Relaxed structures: P63/mmc V2AlC(0001) on Pn-3m Cu2O(111)

4 cells of V2AlC(0001) on 1 of Cu2O(111), with [2-1-10] along [10-1]; the film is strained by +4.1% and +4.1% in the plane and −2.6% along its normal. The learned potential PET-MAD placed the film on the substrate, for up to three pairs of terminations. DFT then relaxed up to 6 Å on each side of the interface, with the rest of the substrate held and the rest of the film rigid, and the same atoms of each slab alone.

The interface (8 Al, 8 C, 36 Cu, 18 O and 16 V atoms), relaxed in r2SCAN+rVV10:
86
Lattice="5.996 0 0 -2.998 5.1927 0 0 0 46.08" pbc="T T F"
O 2.999 1.243 6.744
Cu 1.519 0.443 7.398
Cu 4.487 0.474 7.415
Cu 2.973 2.923 7.41
Cu 0.066 2.376 7.627
O 2.997 4.707 7.901
O -0.016 3.453 9.19
Cu 3.002 4.97 9.739
Cu -0.008 5.177 9.768
Cu -1.496 2.603 9.855
Cu 1.473 2.617 9.862
O 2.985 1.713 10.376
O 0 0 11.574
Cu 0 1.731 12.186
Cu 2.998 1.731 12.186
Cu -1.499 4.327 12.186
Cu 1.499 4.327 12.186
O 0 3.462 12.798
O 2.998 1.731 14.022
Cu 1.499 0.865 14.634
Cu 4.497 0.865 14.634
Cu 0 3.462 14.634
Cu 2.998 3.462 14.634
O 0 0 15.246
O 0 3.462 16.47
Cu 0 0 17.082
Cu 2.998 0 17.082
Cu -1.499 2.596 17.082
Cu 1.499 2.596 17.082
O 2.998 1.731 17.694
O 0 0 18.917
Cu 0 1.731 19.529
Cu 2.998 1.731 19.529
Cu -1.499 4.327 19.529
Cu 1.499 4.327 19.529
O 0 3.462 20.141
O 2.998 1.731 21.365
Cu 1.499 0.865 21.977
Cu 4.497 0.865 21.977
Cu 0 3.462 21.977
Cu 2.998 3.462 21.977
O 5.995 0 22.585
O -0.025 3.452 23.792
Cu 3.03 0.002 24.379
Cu 1.529 2.645 24.364
Cu 0.107 0.036 24.489
Cu 4.451 2.583 24.467
O 2.941 1.701 25.057
Cu 1.495 0.925 26.327
Cu 5.138 0.986 26.479
Cu -0.215 3.291 26.522
Cu 3.487 3.974 26.513
O 3.618 0.353 27.533
O 2.131 2.939 27.53
V 3.604 2.071 28.643
V 0.738 2.136 28.697
V -0.766 4.747 28.692
V 2.106 4.665 28.698
C 5.171 1.248 29.74
C 3.678 3.837 29.741
C 2.159 1.235 29.782
C 0.654 3.829 29.771
V 0.65 0.363 30.783
V 3.678 0.388 30.817
V -0.852 2.957 30.781
V 2.186 2.974 30.818
Al 0.666 2.106 32.932
Al 3.664 2.106 32.932
Al -0.833 4.702 32.932
Al 2.165 4.702 32.932
V 0.664 0.377 35.059
V 3.662 0.377 35.059
V -0.835 2.974 35.059
V 2.163 2.974 35.059
C 2.164 1.244 36.135
C 5.162 1.244 36.135
C 0.665 3.841 36.135
C 3.663 3.841 36.135
V 0.666 2.108 37.209
V 3.664 2.108 37.209
V -0.833 4.704 37.209
V 2.165 4.704 37.209
Al 0.669 0.38 39.374
Al 3.667 0.38 39.374
Al -0.83 2.976 39.374
Al 2.168 2.976 39.374

The strained slab of P63/mmc V2AlC(0001) alone (8 Al, 8 C and 16 V atoms), relaxed in r2SCAN+rVV10:
32
Lattice="5.996 0 0 -2.998 5.1927 0 0 0 24" pbc="T T F"
V 0.637 2.079 6.689
V 3.635 2.079 6.689
V -0.862 4.675 6.689
V 2.136 4.675 6.689
C 2.134 1.215 7.661
C 5.132 1.215 7.661
C 0.635 3.812 7.661
C 3.633 3.812 7.661
V 0.633 0.352 8.752
V 3.631 0.352 8.752
V -0.866 2.948 8.752
V 2.132 2.948 8.752
Al 0.634 2.081 10.881
Al 3.632 2.081 10.881
Al -0.865 4.678 10.881
Al 2.133 4.678 10.881
V 0.633 0.352 13.008
V 3.631 0.352 13.008
V -0.866 2.949 13.008
V 2.132 2.949 13.008
C 2.132 1.22 14.083
C 5.13 1.22 14.083
C 0.633 3.816 14.083
C 3.632 3.816 14.083
V 0.634 2.083 15.158
V 3.632 2.083 15.158
V -0.865 4.679 15.158
V 2.133 4.679 15.158
Al 0.638 0.355 17.323
Al 3.636 0.355 17.323
Al -0.861 2.951 17.323
Al 2.137 2.951 17.323
